Relaxed point defects in Ba2TiO4 (I4/mmm)

Each is one defect in a periodic cell, named by the atoms that it adds and removes. Nearby atoms may have rearranged, and its site needn't be the most stable one. Unless it was free, the lattice is the bulk crystal's, which may come from another functional.

O in place of one Ti atom (Ba18O37Ti8, charge -4), loosely relaxed in r2SCAN:
63
Lattice="-6.0082 -6.0082 -6.675 -6.0082 6.0082 -6.675 6.0082 -6.0082 -6.675" pbc="T T T"
O -5.999 -5.968 -17.257
O -4.001 -8.012 -15.321
Ba -2.032 -6.021 -15.317
O -8.024 -3.986 -15.324
O -3.986 -3.985 -15.324
Ba -6.004 -2.044 -15.327
Ba -10.118 -1.895 -15.294
Ba -1.899 -1.891 -15.293
O -2.011 -7.989 -13.376
Ti -3.95 -3.988 -13.357
O -2.008 -4.016 -13.372
O -7.995 -1.997 -13.376
O -4.02 -1.996 -13.375
Ti -8.006 -0.044 -13.393
Ti -4.009 -0.045 -13.389
O -3.943 -5.97 -13.318
O -6.01 -3.952 -13.322
O -0.005 -0.03 -12.035
Ba -1.868 -1.884 -11.519
O -3.961 -8.047 -11.382
O 0 -8.013 -11.365
Ba -1.982 -6.023 -11.435
O 0.001 -4.012 -11.356
O -8.062 -3.943 -11.375
O -3.953 -3.943 -11.376
Ba -6.006 -2.009 -11.439
O -7.998 0.002 -11.362
O -4.015 0 -11.361
O -6.008 -6.003 -9.15
O -1.905 -6.007 -8.753
O 1.906 -6.005 -8.752
O -6.005 -1.916 -8.75
O -6.011 1.903 -8.75
Ba -4.11 -4.129 -8.618
Ba 4.112 -4.128 -8.617
Ba 0.001 -3.996 -8.642
O -2.004 -2.001 -8.648
Ba -3.974 -0.006 -8.644
Ba 0.003 -0.021 -8.273
O -3.79 -5.995 -6.797
O 3.791 -5.993 -6.798
O -6.007 -3.796 -6.792
O -6.008 3.792 -6.804
O 0.001 -5.984 -6.697
O -1.995 -3.986 -6.698
O 1.998 -3.985 -6.697
Ti -2.051 -2.095 -6.681
Ti 2.055 -2.095 -6.679
Ti -6.006 -2.005 -6.726
O -3.995 -1.98 -6.705
O -6.008 -0.001 -6.693
Ti -6.004 2 -6.732
O -4 1.991 -6.697
Ti -2.052 2.02 -6.681
O 0 -2.062 -6.64
O -2.061 0.036 -6.643
Ba -4.134 -4.143 -4.852
Ba 0.002 -0.015 -4.878
Ba 4.135 -4.147 -4.848
Ba 0.006 -4.032 -4.759
Ba -4.022 -0.015 -4.759
Ba -4.137 4.125 -4.844
O -2.045 -2.044 -4.708

O in place of one Ti atom (Ba18O37Ti8, charge -1, atomic moments summing to 0.9 μB), loosely relaxed in r2SCAN:
63
Lattice="-6.0082 -6.0082 -6.675 -6.0082 6.0082 -6.675 6.0082 -6.0082 -6.675" pbc="T T T"
O -3.98 -8.022 -15.302
Ba -2.058 -6.035 -15.301
O -4.016 -4.009 -15.295
Ba -9.865 -2.058 -15.318
Ba -2.165 -2.063 -15.319
Ba -6.015 -2.04 -15.289
O -1.976 -3.927 -13.355
O -2.015 -7.977 -13.339
O -3.976 -5.966 -13.299
O -0.007 -5.944 -13.348
O -6.013 -4.011 -13.282
Ti -4.02 -4.026 -13.296
O -7.958 -2.011 -13.328
O -4.073 -2.01 -13.331
Ti -7.985 -0.042 -13.343
Ti -4.043 -0.043 -13.345
O -0.001 -3.864 -11.454
O -0.005 -7.983 -11.368
Ba -2.003 -6.012 -11.397
Ba -6.014 -2 -11.379
Ba -10.099 -1.882 -11.435
Ba -1.931 -1.895 -11.441
O -3.991 -7.993 -11.343
O -4.005 -4.012 -11.323
O -7.974 0.015 -11.343
O -4.05 0.012 -11.343
O -0.007 -0.05 -10.961
O -1.928 -6 -8.705
O 1.922 -5.999 -8.705
O -6.015 -1.931 -8.673
Ba -3.992 -4.044 -8.555
Ba -0.005 -3.982 -8.624
Ba 3.981 -4.044 -8.553
O -2.039 -2.013 -8.628
Ba -3.969 -0.028 -8.626
O -6.011 2.043 -8.65
O -2.005 1.999 -8.618
Ba -0.001 -0.014 -8.488
O -6.011 4.29 -6.948
O -3.797 -6.021 -6.728
O -0.003 -5.983 -6.676
O 3.79 -6.024 -6.723
O -1.986 -3.968 -6.655
O 1.976 -3.968 -6.657
O -6.014 -3.855 -6.749
Ti -6.017 -2.08 -6.684
O -4.004 -1.971 -6.663
Ti -6.016 1.855 -6.725
O -4.038 2.082 -6.677
Ti -2.039 -2.072 -6.639
Ti 2.026 -2.071 -6.638
O -0.004 -1.99 -6.627
O -2.044 0.043 -6.625
Ti -2.013 1.983 -6.619
Ba -4.148 -4.176 -4.792
Ba 4.136 -4.169 -4.796
Ba -0.007 -0.037 -4.787
Ba -0.004 -4.015 -4.716
O -2.028 -1.985 -4.669
Ba -4.019 -0.007 -4.722
O -2.017 1.996 -4.648
O -0.007 -0.254 -2.07
O -0.016 -0.394 -0.639

O in place of one Ti atom (Ba18O37Ti8, charge -3, atomic moments summing to 0.9 μB), loosely relaxed in r2SCAN:
63
Lattice="-6.0082 -6.0082 -6.675 -6.0082 6.0082 -6.675 6.0082 -6.0082 -6.675" pbc="T T T"
O -6.003 -5.983 -17.491
O -8.007 -3.996 -15.356
O -4.007 -3.996 -15.356
Ba -2.013 -6.015 -15.325
Ba -6.007 -2.019 -15.313
Ba -1.873 -1.881 -15.268
O -2.025 -7.98 -13.382
O -3.977 -5.983 -13.356
O -6.009 -3.974 -13.352
Ti -3.964 -3.998 -13.38
O -2.021 -4.031 -13.383
O -7.999 -2.007 -13.375
O -4.015 -2.006 -13.376
Ti -8.012 -0.035 -13.367
Ti -4.002 -0.036 -13.367
O -9.835 0.002 -13.331
O -2.179 0.002 -13.331
O -0.004 -0.019 -12.201
Ba -1.958 -10.029 -11.488
Ba -1.953 -1.999 -11.489
O -3.968 -8.044 -11.394
Ba -1.999 -6.013 -11.431
O -8.052 -3.959 -11.39
O -3.961 -3.957 -11.391
Ba -6.007 -2.018 -11.428
O 0.002 -7.978 -11.343
O 0.001 -4.041 -11.342
O -7.97 0.003 -11.349
O -4.044 0.002 -11.349
O -1.968 -6.006 -8.702
O 1.97 -6.007 -8.702
O -1.991 -1.999 -8.678
O 1.992 -1.997 -8.677
O -6.007 -1.931 -8.729
Ba -3.992 -0.007 -8.65
O -6.007 1.921 -8.734
Ba -4.133 -4.144 -8.591
Ba 4.134 -4.144 -8.591
Ba 0.002 -4.017 -8.639
Ba -4.132 4.127 -8.593
Ba 0.001 -0.009 -8.391
O 0.001 -6.002 -6.687
O -1.995 -3.983 -6.703
O 1.997 -3.983 -6.702
O -6.007 -3.779 -6.734
Ti -2.036 -2.07 -6.706
Ti 2.04 -2.07 -6.705
Ti -6.005 -1.992 -6.727
O -3.982 -1.971 -6.707
O 0.001 -2.034 -6.675
O -6.008 -0.002 -6.686
O -2.028 0.024 -6.681
Ti -6.004 1.985 -6.731
O -3.986 1.976 -6.708
Ti -2.038 2.011 -6.705
O -6.007 3.774 -6.747
Ba 0.001 -0.008 -4.864
Ba -4.046 -4.021 -4.813
Ba 0.001 -4.015 -4.752
Ba -4.005 -0.005 -4.755
Ba -4.052 4.01 -4.814
O -2.039 -2.037 -4.719
O -0.001 0.001 -2.445

O in place of one Ti atom (Ba18O37Ti8, charge +1, atomic moments summing to 0.8 μB), loosely relaxed in r2SCAN:
63
Lattice="-6.0082 -6.0082 -6.675 -6.0082 6.0082 -6.675 6.0082 -6.0082 -6.675" pbc="T T T"
O -6.01 -5.636 -19.418
O -6.005 -5.755 -17.995
O -4.003 -8.006 -15.359
Ba -6.007 -5.979 -15.272
Ba -2.012 -6.017 -15.304
O -3.976 -4.019 -15.345
Ba -6.007 -2.022 -15.309
Ba -10.047 -1.957 -15.247
Ba -1.967 -1.959 -15.247
O -3.995 -6.037 -13.379
O -6.007 -4.065 -13.375
O -2.018 -4.05 -13.358
Ti -8.021 -3.972 -13.364
Ti -3.993 -3.974 -13.364
O -7.972 -2.049 -13.353
O -4.043 -2.048 -13.352
O -6.005 -0.03 -13.353
O -1.987 -8.083 -13.342
Ti 0.002 -7.865 -13.309
O 0.004 -10.343 -13.154
Ba -6.007 -6.002 -11.516
Ba -10.02 -1.968 -11.478
Ba -1.992 -1.971 -11.478
O 0 -8.089 -11.393
O -4.015 -7.999 -11.386
Ba -2.034 -5.988 -11.4
O 0.001 -4.063 -11.376
O -3.975 -4.005 -11.38
Ba -6.008 -2.041 -11.395
O -7.967 -0.017 -11.35
O -4.042 -0.016 -11.351
O -6.01 -5.982 -9.04
O -1.961 -6.03 -8.686
O 1.968 -6.03 -8.686
O -2.004 -2 -8.684
O -6.007 1.924 -8.665
O -2.029 1.987 -8.67
Ba -3.974 -4.031 -8.594
Ba 0.001 -3.999 -8.648
Ba 3.976 -4.031 -8.593
O -6.008 -2.195 -8.562
Ba -3.993 -0.008 -8.629
O -3.797 -6.013 -6.721
Ti -1.961 -5.987 -6.674
Ti 1.959 -5.989 -6.67
O 3.8 -6.014 -6.724
O -1.933 -3.99 -6.686
O 1.935 -3.989 -6.686
O -4.021 -2.076 -6.667
Ti -1.981 -1.989 -6.708
O 0.001 -1.967 -6.716
Ti 1.986 -1.989 -6.709
O -6.006 -0.068 -6.679
O -2.012 -0.031 -6.704
O -3.988 1.958 -6.683
Ti -6.006 2.076 -6.687
O -6.007 3.859 -6.689
Ba 0 -3.973 -4.726
Ba -3.863 -3.948 -4.71
Ba 3.868 -3.947 -4.711
O -1.991 -1.991 -4.711
Ba -3.971 0.02 -4.727
O -2.03 2 -4.705

Ba in place of one O atom (Ba19O35Ti9, charge +2), loosely relaxed in r2SCAN:
63
Lattice="-6.0082 -6.0082 -6.675 -6.0082 6.0082 -6.675 6.0082 -6.0082 -6.675" pbc="T T T"
O -6.008 -5.837 -18.161
Ba -5.981 -5.988 -15.31
Ba -2.022 -5.99 -15.289
O -3.972 -4.007 -15.347
Ba -9.963 -2.001 -15.272
Ba -5.982 -2.031 -15.309
Ba -2.02 -2.027 -15.287
Ti -4.002 -7.977 -13.353
O -4.018 -6.014 -13.353
Ti -7.985 -4.009 -13.352
O -5.991 -4.009 -13.352
Ti -3.986 -4.011 -13.353
O -2.012 -4.009 -13.352
O -7.985 -2.001 -13.352
O -4.017 -2 -13.353
O -2.065 -0.071 -13.35
O -9.975 -0.012 -13.352
Ti -7.939 -0.039 -13.353
O -6.01 -0.02 -13.352
Ti -4.003 -0.043 -13.354
Ba -0.642 -10.015 -13.346
O -2.064 -7.942 -13.349
O 0 -8.187 -11.487
Ba -5.981 -5.988 -11.394
Ba -2.023 -5.989 -11.414
O -3.974 -4.007 -11.359
O 0.045 -4.007 -11.358
Ba -9.962 -2.001 -11.43
Ba -5.982 -2.03 -11.395
Ba -2.021 -2.028 -11.415
O -8.006 -0.028 -11.36
O -4.064 -0.037 -11.339
Ba -2.531 1.999 -11.026
Ba 3.487 -4.009 -9
O -1.998 -6.037 -8.668
O 1.946 -6.044 -8.688
Ba -3.822 -4.009 -8.699
O -1.999 -1.981 -8.669
O 1.947 -1.971 -8.689
O -5.963 2 -8.671
Ba -0.06 -4.007 -8.607
Ba -3.955 -0.007 -8.595
O -2.001 1.998 -8.626
O -6.009 -5.833 -8.538
O -6.011 -2.183 -8.539
O -1.984 -4.008 -6.677
O 2.009 -4.006 -6.678
O -3.968 -1.997 -6.676
Ti -1.931 -1.97 -6.677
O -0.002 -1.986 -6.678
Ti -5.85 -1.659 -6.676
O -1.977 -0.009 -6.676
O -6 0.106 -6.677
Ti -5.975 2 -6.677
O -3.96 2 -6.676
O -6 3.894 -6.678
Ti -5.848 5.659 -6.676
Ba -3.955 -0.008 -4.757
Ba -3.822 -4.01 -4.655
Ba -0.06 -4.008 -4.748
O -2 -1.981 -4.685
O 1.944 -1.97 -4.665
O -2.002 1.999 -4.727

Ba in place of one O atom (Ba19O35Ti9, charge +4), loosely relaxed in r2SCAN:
63
Lattice="-6.0082 -6.0082 -6.675 -6.0082 6.0082 -6.675 6.0082 -6.0082 -6.675" pbc="T T T"
O -4.049 -4.023 -15.351
Ba -2.033 -9.951 -15.296
Ba -1.985 -6.008 -15.326
Ba -2.033 -2.065 -15.296
Ba -9.963 -2.03 -15.254
Ba -5.983 -1.975 -15.279
Ba -5.993 -6.009 -14.97
O -2.008 -7.95 -13.388
O -3.996 -6.008 -13.402
O -2.007 -4.065 -13.389
O -6.012 -3.983 -13.352
Ti -4.061 -4.031 -13.442
O -7.993 -2.009 -13.374
O -3.983 -2.031 -13.315
O -10.083 0 -13.29
Ti -7.925 -0.001 -13.334
Ti -3.902 0 -13.347
O -0.04 -10.168 -13.198
O -0.038 -1.851 -13.205
O -5.946 0 -13.243
O -0.002 -8.028 -11.396
O -4.124 -7.861 -11.375
Ba -2.02 -6.009 -11.434
O -4.12 -4.153 -11.375
O -8.035 -3.963 -11.402
O -0.001 -3.989 -11.397
Ba -9.92 -2.079 -11.433
Ba -6.019 -2.035 -11.402
O -8.033 -0.001 -11.39
Ba -2.315 -9.397 -11.298
Ba -2.31 -2.612 -11.299
O -3.519 0.001 -11.337
Ba -0.988 -0.009 -11.164
O -5.889 -6.008 -8.865
O 1.959 -1.985 -8.676
O -1.938 -1.922 -8.711
O -1.937 1.922 -8.714
O -1.99 -6.008 -8.613
O 2.047 -6.007 -8.576
Ba -3.956 -3.978 -8.579
Ba 0.026 -4.031 -8.605
O -5.993 -2.091 -8.604
Ba -3.99 -0.001 -8.619
O -5.992 2.091 -8.605
Ti -5.918 -6.009 -7.112
O 4.102 -6.009 -6.807
Ti 1.947 -1.977 -6.767
O -1.985 -4 -6.699
Ti -6.009 -1.963 -6.676
O -3.999 -2.026 -6.692
Ti -2.03 -2.009 -6.669
O -0.004 -2.026 -6.676
O -5.98 0 -6.685
Ti -6.008 1.962 -6.677
O -3.998 2.024 -6.694
Ti -2.03 2.008 -6.67
O 2.025 -3.977 -6.64
O -2.036 0 -6.643
Ba -3.909 -3.931 -4.756
Ba -0.037 0.001 -4.757
Ba -0.01 -3.975 -4.727
O -2.026 -2.045 -4.726
Ba -4.003 0 -4.712

Ba in place of one O atom (Ba19O35Ti9, charge +3, atomic moments summing to 0.9 μB), loosely relaxed in r2SCAN:
63
Lattice="-6.0082 -6.0082 -6.675 -6.0082 6.0082 -6.675 6.0082 -6.0082 -6.675" pbc="T T T"
O -6.038 -5.824 -18.183
Ba -5.977 -5.991 -15.319
Ba -2.016 -5.978 -15.298
O -8.002 -4.009 -15.283
O -3.969 -4.007 -15.339
Ba -9.957 -1.985 -15.271
Ba -5.977 -2.026 -15.321
Ba -2.017 -2.036 -15.298
Ti -3.983 -7.974 -13.353
O -4.023 -6.009 -13.352
Ti -7.981 -4.01 -13.351
O -5.989 -4.008 -13.352
Ti -3.985 -4.01 -13.352
O -1.99 -4.008 -13.352
O -7.983 -1.992 -13.352
O -4.023 -2.006 -13.352
O -2.054 -0.114 -13.351
Ti -7.918 -0.023 -13.352
Ti -3.984 -0.046 -13.352
Ba -0.773 -10.017 -13.348
O -2.054 -7.901 -13.35
O -0.03 -8.201 -11.508
Ba -5.976 -5.993 -11.385
Ba -2.016 -5.979 -11.405
O -8.002 -4.008 -11.419
O -3.97 -4.008 -11.366
O 0.06 -4.007 -11.369
Ba -9.957 -1.988 -11.432
Ba -5.976 -2.027 -11.384
Ba -2.017 -2.038 -11.405
O -8.015 -0.022 -11.37
O -4.057 -0.041 -11.348
Ba -2.529 1.999 -10.981
Ba 3.481 -4.011 -9.045
O -2.007 -6.028 -8.657
O 1.95 -6.048 -8.68
Ba -3.861 -4.007 -8.682
O -2.007 -1.988 -8.658
O 1.953 -1.967 -8.681
O -5.947 2.002 -8.661
Ba -0.052 -4.007 -8.617
Ba -3.949 -0.021 -8.597
O -6.039 -5.821 -8.518
O -6.041 -2.194 -8.518
O -4.007 -5.984 -6.677
O 0 -6.009 -6.677
O -1.979 -4.009 -6.677
O 2.085 -4.006 -6.676
O -4.007 -2.032 -6.677
Ti -1.91 -1.987 -6.677
O 0 -2.007 -6.678
Ti -5.847 -1.652 -6.676
O -1.975 -0.018 -6.676
O -5.962 0.099 -6.677
Ti -5.967 2.001 -6.677
O -3.954 2 -6.677
O -5.964 3.902 -6.678
Ti -5.847 5.654 -6.677
Ba -3.949 -0.022 -4.757
Ba -3.861 -4.009 -4.672
Ba -0.053 -4.01 -4.738
O -2.007 -1.989 -4.696
O 1.951 -1.968 -4.674

Ti in place of one O atom (Ba18O35Ti10, charge +2), loosely relaxed in r2SCAN:
63
Lattice="-6.0082 -6.0082 -6.675 -6.0082 6.0082 -6.675 6.0082 -6.0082 -6.675" pbc="T T T"
Ba -1.997 -2.179 -15.4
Ba -1.976 -9.996 -15.309
O -4.006 -8.005 -15.334
Ba -1.994 -6.014 -15.308
O -4.024 -3.992 -15.332
O -7.994 -4.012 -15.229
Ba -9.983 -2.005 -15.209
Ba -5.964 -1.997 -15.218
O -1.937 -0.33 -13.658
Ti -4.001 -7.981 -13.416
O -4.016 -6.006 -13.401
O -1.974 -4.05 -13.389
Ti -4.025 -4.036 -13.369
O -2.02 -7.924 -13.309
Ti -8.004 -3.995 -13.3
O -5.994 -4.022 -13.323
O -7.979 -2.031 -13.298
O -4.022 -1.994 -13.304
O -9.982 -0.036 -13.277
Ti -7.977 0.007 -13.291
O -5.903 -0.02 -13.222
O -0.286 -10.15 -13.093
Ti -1.546 0.736 -12.215
Ba -2.003 -5.874 -11.418
O 0.04 -4.058 -11.385
O -3.994 -4.025 -11.374
Ba -2.004 -2.238 -11.396
Ba -6.005 -2.07 -11.379
O -3.271 0.21 -11.378
O -4.146 -7.865 -11.346
O 0.051 -7.94 -11.347
O -8 -3.998 -11.327
O -7.969 -0.03 -11.346
Ba -2.171 -9.158 -10.93
O -5.942 -5.966 -8.782
O -2.013 -2.074 -8.656
O -5.933 1.949 -8.669
O -1.948 -6.065 -8.616
O 1.979 -5.992 -8.646
Ba -3.969 -4.021 -8.612
Ba 0 -4.016 -8.61
O -6.009 -2.11 -8.601
Ba -3.906 -0.025 -8.646
Ba -0.048 0.007 -8.571
Ti -5.857 5.755 -6.924
Ti 2.003 -6.04 -6.789
O -1.972 -4.067 -6.664
O 2.116 -3.995 -6.655
O -4.033 -2.109 -6.674
O 0.002 -2.054 -6.711
Ti -1.98 -2.015 -6.677
Ti -5.994 -1.927 -6.66
O -5.964 -0.053 -6.709
O -2.012 -0.071 -6.665
Ti -5.954 1.939 -6.704
O -3.963 1.936 -6.653
O -5.89 3.893 -6.692
Ba -0.001 -0.009 -4.762
Ba -4.003 -3.999 -4.742
Ba 0.048 -3.976 -4.748
O -1.991 -2.074 -4.719
Ba -3.973 -0.036 -4.726
Ba -3.948 3.928 -4.697

Ti in place of one O atom (Ba18O35Ti10, charge +4, atomic moments summing to 1.5 μB), loosely relaxed in r2SCAN:
63
Lattice="-6.0082 -6.0082 -6.675 -6.0082 6.0082 -6.675 6.0082 -6.0082 -6.675" pbc="T T T"
Ba -2.006 -9.825 -15.412
O -4.034 -7.966 -15.336
Ba -1.99 -6.032 -15.325
O -7.958 -3.95 -15.328
O -3.948 -3.948 -15.287
Ba -1.975 -2.089 -15.349
Ba -9.93 -2.034 -15.313
Ba -5.997 -2.025 -15.294
Ti -4.034 -7.971 -13.377
O -1.976 -7.993 -13.388
O -3.993 -5.984 -13.37
O -5.937 -3.921 -13.361
O -7.993 -1.932 -13.363
Ti -3.976 -4.097 -13.349
O -1.932 -4.084 -13.279
Ti -8.001 -4.009 -13.338
O -10.11 -0.031 -13.253
Ti -7.992 -0.034 -13.313
O -5.996 0.02 -13.315
O -3.718 -1.891 -13.243
O -0.5 -1.583 -12.853
Ti -2.371 -0.874 -12.322
Ba -2.023 -9.8 -11.37
O -3.976 -8.003 -11.388
O 0.024 -7.998 -11.389
Ba -1.989 -6.194 -11.407
Ba -6.001 -5.979 -11.417
O -4.044 -4.055 -11.366
O 0.185 -4.128 -11.383
O -7.973 -3.904 -11.399
Ba -5.93 -1.997 -11.423
O -8.012 0.026 -11.375
O -3.691 -0.005 -11.321
Ba -1.86 -2.966 -10.844
O 1.978 -5.986 -8.727
O -2.029 -5.915 -8.622
O -5.946 -2.035 -8.639
Ba -3.897 -0.02 -8.617
Ba -0.051 0.021 -8.553
O -5.982 2.149 -8.569
Ba -3.995 -3.995 -8.541
Ba 0.015 -3.981 -8.52
O -1.968 -1.971 -8.542
Ti -5.95 -5.91 -6.909
Ti 1.877 -5.811 -6.918
O 4.019 -5.565 -6.838
O 1.913 -3.93 -6.697
Ti -5.962 -2.038 -6.687
O -5.95 -0.019 -6.74
Ti -5.983 1.798 -6.684
O -3.993 2.1 -6.697
O -5.93 -4.01 -6.608
O -1.992 -3.974 -6.623
O -3.974 -1.985 -6.643
Ti -1.991 -2.04 -6.612
O 0.014 -1.943 -6.637
O -1.979 0.077 -6.644
Ba 0.01 -3.964 -4.681
Ba -3.924 -3.941 -4.7
O -1.972 -2.017 -4.651
Ba -3.949 -0.014 -4.731
Ba -3.988 3.96 -4.749
O 0.036 -0.064 -2.022

Ti in place of one O atom (Ba18O35Ti10, charge +6), loosely relaxed in r2SCAN:
63
Lattice="-6.0082 -6.0082 -6.675 -6.0082 6.0082 -6.675 6.0082 -6.0082 -6.675" pbc="T T T"
Ba -2.044 -9.871 -15.357
Ba -2.046 -2.147 -15.361
Ba -2.049 -6.008 -15.329
O -4.016 -4.008 -15.328
Ba -9.882 -2.069 -15.29
Ba -6.026 -2.063 -15.298
O -1.962 -7.996 -13.356
O -4.018 -6.009 -13.426
O -6.006 -4.006 -13.368
Ti -4.072 -4.049 -13.399
O -1.961 -4.019 -13.356
Ti 0.001 -7.866 -13.339
Ti 0.001 -4.151 -13.338
O -7.967 -1.995 -13.325
O -3.987 -1.946 -13.307
O -9.913 0 -13.323
Ti -7.874 -0.001 -13.313
O -5.95 0 -13.174
O -0.296 -10.654 -12.632
O -0.297 -1.353 -12.623
Ti -1.593 0.004 -12.279
O 0.028 -8.026 -11.429
O -4.077 -7.904 -11.4
Ba -2.058 -6.005 -11.408
O -4.078 -4.113 -11.4
O -8.015 -3.974 -11.368
O 0.029 -3.988 -11.429
Ba -9.918 -2.059 -11.362
Ba -6.014 -2.084 -11.385
O -8.006 -0.001 -11.36
O -3.047 0 -11.252
Ba -2.164 -9.413 -11.144
Ba -2.166 -2.605 -11.145
O -5.813 -6.01 -8.809
O 1.755 -6.008 -8.731
O 1.992 -2 -8.654
O -1.933 -6.01 -8.598
Ba -3.871 -3.939 -8.62
Ba -0.021 -3.947 -8.623
O -2.016 -1.989 -8.609
Ba -3.902 0 -8.611
Ba -0.076 0 -8.571
O -2.016 1.99 -8.608
O -5.963 -2.248 -8.54
O -5.961 2.251 -8.538
O 3.881 -6.011 -7.244
Ti -5.598 -6.009 -7.069
Ti 1.862 -6.01 -6.947
O -5.965 0 -6.763
O -4.031 -2.099 -6.654
O 0.003 -2.004 -6.694
Ti 1.938 -1.961 -6.725
O -2.048 -0.001 -6.66
O -4.03 2.097 -6.653
O 2.024 -4.064 -6.63
O -1.959 -4.014 -6.65
Ti -2.02 -2.012 -6.636
Ti -2.02 2.009 -6.634
Ba -0.024 -0.002 -4.769
Ba -3.908 -3.948 -4.686
Ba -0.006 -3.925 -4.71
O -2.008 -2.035 -4.695
Ba -3.974 -0.001 -4.716

Ti in place of one O atom (Ba18O35Ti10, charge +3, atomic moments summing to 0.7 μB), loosely relaxed in r2SCAN:
63
Lattice="-6.0082 -6.0082 -6.675 -6.0082 6.0082 -6.675 6.0082 -6.0082 -6.675" pbc="T T T"
Ba -2.02 -9.852 -15.378
Ba -2.013 -5.999 -15.311
O -4.015 -4.006 -15.326
O -8.029 -3.943 -15.32
Ba -9.982 -2.001 -15.283
Ba -6.03 -2.001 -15.287
Ba -1.987 -2.024 -15.286
O -1.976 -7.974 -13.39
O -4.031 -6.022 -13.403
O -6.016 -3.962 -13.382
Ti -4.035 -4.028 -13.416
O -2.021 -4.086 -13.308
Ti -0.012 -4.103 -13.323
Ti -8.022 -3.986 -13.341
O -3.923 -1.998 -13.321
O -7.996 -1.945 -13.336
O -10.011 0.02 -13.269
Ti -7.975 -0.003 -13.287
O -5.927 0.004 -13.211
O -0.299 -1.785 -12.999
Ti -1.568 -0.67 -12.123
Ba -2.027 -9.755 -11.385
O -3.996 -7.999 -11.379
O 0.019 -7.971 -11.397
Ba -2.022 -6.148 -11.416
O -4.155 -4.159 -11.358
O 0.04 -4.076 -11.35
O -8.014 -3.936 -11.389
Ba -5.981 -2.041 -11.409
O -7.996 0.022 -11.351
O -3.282 -0.21 -11.335
Ba -2.188 -2.88 -10.956
O -5.945 -6.047 -8.771
O -5.947 -1.962 -8.657
O 1.951 -6.016 -8.632
O -1.969 -5.947 -8.597
O -1.993 -2.003 -8.557
O 1.971 -2.025 -8.647
Ba -3.923 0.022 -8.639
Ba -0.068 0.002 -8.565
O -6.016 2.142 -8.572
Ba -3.968 -3.977 -8.541
Ba 0.023 -4.003 -8.54
O 4.048 -5.74 -6.966
Ti -5.835 -5.769 -6.942
Ti 1.967 -5.985 -6.794
O -5.914 -3.924 -6.701
O -3.984 -1.953 -6.652
Ti 1.956 -1.959 -6.696
Ti -5.976 -1.942 -6.708
O -5.975 0.039 -6.71
O -2.026 0.049 -6.66
O -4.041 2.102 -6.661
O -1.987 -3.989 -6.618
O 1.974 -4.034 -6.62
Ti -2.016 -1.998 -6.623
O 0.003 -1.99 -6.645
Ba -0.021 0.007 -4.753
Ba -3.954 -3.918 -4.692
Ba -0.016 -3.932 -4.695
O -2.008 -2.017 -4.655
Ba -3.987 0.023 -4.716
Ba -4.012 3.989 -4.728

Ti in place of one O atom (Ba18O35Ti10, charge +5, atomic moments summing to 0.9 μB), relaxed in r2SCAN:
63
Lattice="-6.0082 -6.0082 -6.675 -6.0082 6.0082 -6.675 6.0082 -6.0082 -6.675" pbc="T T T"
Ba -2.001 -2.055 -15.535
Ba -1.998 -9.875 -15.402
Ba -2.004 -6.035 -15.36
O -4 -8 -15.305
O -7.963 -3.99 -15.349
O -3.879 -4.021 -15.319
Ba -9.908 -2.026 -15.345
Ba -6.043 -2.039 -15.35
O -3.999 -1.907 -13.503
O -1.976 -8.027 -13.376
Ti -0.007 -8.017 -13.35
O -0.09 -5.975 -13.394
O -5.921 -3.97 -13.402
Ti -4.039 -4.021 -13.386
O -7.974 -1.925 -13.389
O -0.001 -10.069 -13.26
Ti -3.991 -7.968 -13.345
O -3.887 -5.952 -13.349
O -10.092 -0.03 -13.263
Ti -7.969 -0.029 -13.331
O -1.845 -3.415 -13.195
Ti -2.387 -1.31 -12.584
O -0.436 -1.071 -12.085
O -3.926 -8.035 -11.379
O -0.022 -8.037 -11.406
Ba -2.003 -6.197 -11.383
Ba -5.986 -5.957 -11.404
O 0.201 -4.073 -11.412
O -4.02 -4 -11.409
O -7.943 -3.898 -11.422
Ba -9.953 -2.018 -11.388
Ba -5.938 -1.994 -11.436
O -8.001 0.058 -11.391
O -3.325 -0.509 -11.264
Ba -1.859 -3.017 -10.618
O 1.905 -5.929 -8.816
O -2.003 -5.866 -8.631
O -5.972 -2.053 -8.623
Ba -3.94 -0.025 -8.627
Ba -0.017 0.005 -8.588
O -6.015 2.181 -8.565
Ba -4.067 -4.018 -8.507
Ba 0.091 -3.953 -8.458
O -1.96 -1.839 -8.506
Ti 1.894 -5.889 -7.015
O 3.962 -5.855 -6.995
Ti -5.945 -5.904 -6.824
O -2.01 -3.933 -6.65
O -4.019 -1.968 -6.652
Ti -5.997 1.862 -6.668
Ti -2.029 1.995 -6.685
O -4.018 2.122 -6.711
O 0.019 -5.943 -6.611
O 1.984 -3.994 -6.635
Ti -2.003 -2.016 -6.629
O 0.047 -1.919 -6.618
O -1.996 0.097 -6.635
Ba 3.961 -3.997 -4.751
Ba -3.98 0.015 -4.763
Ba -3.942 -3.947 -4.719
Ba -0.004 -3.939 -4.712
O -1.977 -1.991 -4.692
O 0.06 -0.196 -1.953
